Relaxed structures: Pm-3m CsAu(110) on R-3m GeSb2Te4(0001)

6 cells of CsAu(110) on 10 of GeSb2Te4(0001), with [1-11] along [10-10]; the film is strained by +3.3% and +1.2% in the plane and −1.4% along its normal. The learned potential PET-MAD placed the film on the substrate, for up to three pairs of terminations. DFT then relaxed up to 6 Å on each side of the interface, with the rest of the substrate held and the rest of the film rigid, and the same atoms of each slab alone.

The interface (48 Au, 48 Cs, 20 Ge, 40 Sb and 80 Te atoms), relaxed in r2SCAN+rVV10:
236
Lattice="0 7.3783 0 -21.2992 0 0 0 0 61.44" pbc="T T F"
Te -17.037 2.46 6.556
Te -12.778 2.46 6.556
Te -8.518 2.46 6.556
Te -4.258 2.46 6.556
Te 0.002 2.46 6.556
Te -19.167 6.149 6.556
Te -14.908 6.149 6.556
Te -10.648 6.149 6.556
Te -6.388 6.149 6.556
Te -2.128 6.149 6.556
Sb -19.164 1.232 8.255
Sb -14.904 1.232 8.255
Sb -10.644 1.232 8.255
Sb -6.384 1.232 8.255
Sb -2.124 1.232 8.255
Sb -21.294 4.921 8.255
Sb -17.034 4.921 8.255
Sb -12.774 4.921 8.255
Sb -8.514 4.921 8.255
Sb -4.254 4.921 8.255
Te -17.038 0.002 10.265
Te -12.778 0.002 10.265
Te -8.518 0.002 10.265
Te -4.259 0.002 10.265
Te 0.001 0.002 10.265
Te -19.168 3.692 10.265
Te -14.908 3.692 10.265
Te -10.648 3.692 10.265
Te -6.389 3.692 10.265
Te -2.129 3.692 10.265
Ge -17.039 2.459 11.922
Ge -12.78 2.459 11.922
Ge -8.52 2.459 11.922
Ge -4.26 2.459 11.922
Ge 0 2.459 11.922
Ge -19.169 6.149 11.922
Ge -14.909 6.149 11.922
Ge -10.65 6.149 11.922
Ge -6.39 6.149 11.922
Ge -2.13 6.149 11.922
Te -19.169 1.23 13.611
Te -14.909 1.23 13.611
Te -10.65 1.23 13.611
Te -6.39 1.23 13.611
Te -2.13 1.23 13.611
Te -17.039 4.919 13.611
Te -12.78 4.919 13.611
Te -8.52 4.919 13.611
Te -4.26 4.919 13.611
Te 0 4.919 13.611
Sb -17.039 0 15.619
Sb -12.78 0 15.619
Sb -8.52 0 15.619
Sb -4.26 0 15.619
Sb 0 0 15.619
Sb -19.169 3.689 15.619
Sb -14.909 3.689 15.619
Sb -10.65 3.689 15.619
Sb -6.39 3.689 15.619
Sb -2.13 3.689 15.619
Te -17.039 2.459 17.319
Te -12.78 2.459 17.319
Te -8.52 2.459 17.319
Te -4.26 2.459 17.319
Te 0 2.459 17.319
Te -19.169 6.149 17.319
Te -14.909 6.149 17.319
Te -10.65 6.149 17.319
Te -6.39 6.149 17.319
Te -2.13 6.149 17.319
Te -19.169 1.23 20.274
Te -14.909 1.23 20.274
Te -10.65 1.23 20.274
Te -6.39 1.23 20.274
Te -2.13 1.23 20.274
Te -17.039 4.919 20.274
Te -12.78 4.919 20.274
Te -8.52 4.919 20.274
Te -4.26 4.919 20.274
Te 0 4.919 20.274
Sb -17.039 0 21.974
Sb -12.78 0 21.974
Sb -8.52 0 21.974
Sb -4.26 0 21.974
Sb 0 0 21.974
Sb -19.169 3.689 21.974
Sb -14.909 3.689 21.974
Sb -10.65 3.689 21.974
Sb -6.39 3.689 21.974
Sb -2.13 3.689 21.974
Te -17.039 2.459 23.983
Te -12.78 2.459 23.983
Te -8.52 2.459 23.983
Te -4.26 2.459 23.983
Te 0 2.459 23.983
Te -19.169 6.149 23.983
Te -14.909 6.149 23.983
Te -10.65 6.149 23.983
Te -6.39 6.149 23.983
Te -2.13 6.149 23.983
Ge -19.169 1.23 25.672
Ge -14.909 1.23 25.672
Ge -10.65 1.23 25.672
Ge -6.39 1.23 25.672
Ge -2.13 1.23 25.672
Ge -17.039 4.919 25.672
Ge -12.78 4.919 25.672
Ge -8.52 4.919 25.672
Ge -4.26 4.919 25.672
Ge 0 4.919 25.672
Te -4.263 0.005 27.334
Te -0.007 0.03 27.339
Te -10.65 3.699 27.344
Te -12.758 0.004 27.362
Te -8.534 0.007 27.398
Te -19.162 3.703 27.359
Te -14.911 3.714 27.364
Te -6.392 3.719 27.372
Te -2.154 3.672 27.353
Te -17.04 7.373 27.379
Sb -17.014 2.471 29.325
Sb -2.077 6.099 29.331
Sb -19.221 6.205 29.35
Sb -8.462 2.424 29.393
Sb -4.295 2.433 29.353
Sb -21.291 2.478 29.37
Sb -12.84 2.515 29.407
Sb -10.657 6.135 29.376
Sb -14.867 6.179 29.388
Sb -6.418 6.159 29.42
Te -2.116 1.175 30.993
Te -10.662 1.268 31.029
Te -4.188 4.92 31.03
Te -17.08 4.971 30.959
Te -19.157 1.31 31.063
Te -8.505 4.901 31.143
Te -0.03 4.918 31.146
Te -14.963 1.266 31.169
Te -12.8 4.964 31.217
Te -6.384 1.246 31.252
Au -16.382 0.97 33.976
Au -19.86 3.414 33.984
Au -9.327 3.514 34.028
Au -12.793 6.027 34.034
Au -5.6 0.988 34.09
Au -2.333 6.185 34.1
Cs -12.792 2.304 34.221
Cs -9.226 7.205 34.247
Cs -5.851 4.689 34.323
Cs -20.011 7.056 34.272
Cs -2.152 2.541 34.363
Cs -16.292 4.665 34.454
Au -11.061 1.05 37.138
Cs -18.17 2.236 37.088
Cs -7.53 2.264 37.117
Cs -11.041 4.747 37.104
Cs -0.405 4.764 37.119
Cs -14.593 7.215 37.108
Cs -3.95 7.219 37.148
Au -0.398 1.069 37.168
Au -14.535 3.487 37.227
Au -4.005 3.535 37.212
Au -18.17 5.949 37.195
Au -7.518 5.973 37.193
Au -16.385 1.046 40.064
Au -5.735 1.046 40.064
Cs -12.835 2.276 40.064
Cs -2.186 2.276 40.064
Au -19.935 3.505 40.064
Au -9.285 3.505 40.064
Cs -16.385 4.735 40.064
Cs -5.735 4.735 40.064
Au -12.835 5.965 40.064
Au -2.186 5.965 40.064
Cs -19.935 7.194 40.064
Cs -9.285 7.194 40.064
Au -11.06 1.046 43.001
Au -0.41 1.046 43.001
Cs -18.16 2.276 43.001
Cs -7.51 2.276 43.001
Au -14.61 3.505 43.001
Au -3.96 3.505 43.001
Cs -11.06 4.735 43.001
Cs -0.41 4.735 43.001
Au -18.16 5.965 43.001
Au -7.51 5.965 43.001
Cs -14.61 7.194 43.001
Cs -3.96 7.194 43.001
Au -16.385 1.046 45.937
Au -5.735 1.046 45.937
Cs -12.835 2.276 45.937
Cs -2.186 2.276 45.937
Au -19.935 3.505 45.937
Au -9.285 3.505 45.937
Cs -16.385 4.735 45.937
Cs -5.735 4.735 45.937
Au -12.835 5.965 45.937
Au -2.186 5.965 45.937
Cs -19.935 7.194 45.937
Cs -9.285 7.194 45.937
Au -11.06 1.046 48.873
Au -0.41 1.046 48.873
Cs -18.16 2.276 48.873
Cs -7.51 2.276 48.873
Au -14.61 3.505 48.873
Au -3.96 3.505 48.873
Cs -11.06 4.735 48.873
Cs -0.41 4.735 48.873
Au -18.16 5.965 48.873
Au -7.51 5.965 48.873
Cs -14.61 7.194 48.873
Cs -3.96 7.194 48.873
Cs -12.829 2.278 51.76
Cs -2.18 2.278 51.76
Cs -16.379 4.737 51.76
Cs -5.73 4.737 51.76
Cs -19.929 7.197 51.76
Cs -9.28 7.197 51.76
Au -16.383 1.054 51.854
Au -5.733 1.054 51.854
Au -19.933 3.514 51.854
Au -9.283 3.514 51.854
Au -12.833 5.973 51.854
Au -2.183 5.973 51.854
Au -11.05 1.051 54.597
Au -0.4 1.051 54.597
Au -14.6 3.51 54.597
Au -3.95 3.51 54.597
Au -18.15 5.97 54.597
Au -7.5 5.97 54.597
Cs -18.15 2.277 54.778
Cs -7.501 2.277 54.778
Cs -11.051 4.737 54.778
Cs -0.401 4.737 54.778
Cs -14.6 7.196 54.778
Cs -3.951 7.196 54.778

The strained slab of Pm-3m CsAu(110) alone (48 Au and 48 Cs atoms), relaxed in r2SCAN+rVV10:
96
Lattice="0 7.3783 0 -21.2992 0 0 0 0 34.56" pbc="T T F"
Cs -12.836 2.265 6.971
Cs -2.187 2.265 6.971
Cs -16.386 4.725 6.971
Cs -5.736 4.725 6.971
Cs -19.936 7.184 6.971
Cs -9.286 7.184 6.971
Au -16.388 1.039 7.15
Au -5.738 1.039 7.15
Au -19.938 3.499 7.15
Au -9.288 3.499 7.15
Au -12.838 5.958 7.15
Au -2.188 5.958 7.15
Au -11.07 1.039 9.895
Au -0.421 1.039 9.895
Au -14.62 3.499 9.895
Au -3.971 3.499 9.895
Au -18.17 5.958 9.895
Au -7.521 5.958 9.895
Cs -18.168 2.264 9.987
Cs -7.519 2.264 9.987
Cs -11.068 4.724 9.987
Cs -0.419 4.724 9.987
Cs -14.618 7.183 9.987
Cs -3.969 7.183 9.987
Au -16.396 1.035 12.875
Au -5.746 1.035 12.875
Cs -12.846 2.264 12.875
Cs -2.196 2.264 12.875
Au -19.945 3.494 12.875
Au -9.296 3.494 12.875
Cs -16.396 4.724 12.875
Cs -5.746 4.724 12.875
Au -12.846 5.954 12.875
Au -2.196 5.954 12.875
Cs -19.945 7.183 12.875
Cs -9.296 7.183 12.875
Au -11.071 1.035 15.811
Au -0.421 1.035 15.811
Cs -18.171 2.264 15.811
Cs -7.521 2.264 15.811
Au -14.621 3.494 15.811
Au -3.971 3.494 15.811
Cs -11.071 4.724 15.811
Cs -0.421 4.724 15.811
Au -18.171 5.954 15.811
Au -7.521 5.954 15.811
Cs -14.621 7.183 15.811
Cs -3.971 7.183 15.811
Au -16.396 1.035 18.748
Au -5.746 1.035 18.748
Cs -12.846 2.264 18.748
Cs -2.196 2.264 18.748
Au -19.945 3.494 18.748
Au -9.296 3.494 18.748
Cs -16.396 4.724 18.748
Cs -5.746 4.724 18.748
Au -12.846 5.954 18.748
Au -2.196 5.954 18.748
Cs -19.945 7.183 18.748
Cs -9.296 7.183 18.748
Au -11.071 1.035 21.684
Au -0.421 1.035 21.684
Cs -18.171 2.264 21.684
Cs -7.521 2.264 21.684
Au -14.621 3.494 21.684
Au -3.971 3.494 21.684
Cs -11.071 4.724 21.684
Cs -0.421 4.724 21.684
Au -18.171 5.954 21.684
Au -7.521 5.954 21.684
Cs -14.621 7.183 21.684
Cs -3.971 7.183 21.684
Cs -12.84 2.267 24.572
Cs -2.191 2.267 24.572
Cs -16.39 4.726 24.572
Cs -5.74 4.726 24.572
Cs -19.94 7.186 24.572
Cs -9.29 7.186 24.572
Au -16.393 1.043 24.665
Au -5.744 1.043 24.665
Au -19.943 3.503 24.665
Au -9.294 3.503 24.665
Au -12.844 5.962 24.665
Au -2.194 5.962 24.665
Au -11.061 1.04 27.408
Au -0.411 1.04 27.408
Au -14.611 3.499 27.408
Au -3.961 3.499 27.408
Au -18.16 5.959 27.408
Au -7.511 5.959 27.408
Cs -18.161 2.266 27.589
Cs -7.511 2.266 27.589
Cs -11.061 4.726 27.589
Cs -0.412 4.726 27.589
Cs -14.611 7.185 27.589
Cs -3.961 7.185 27.589
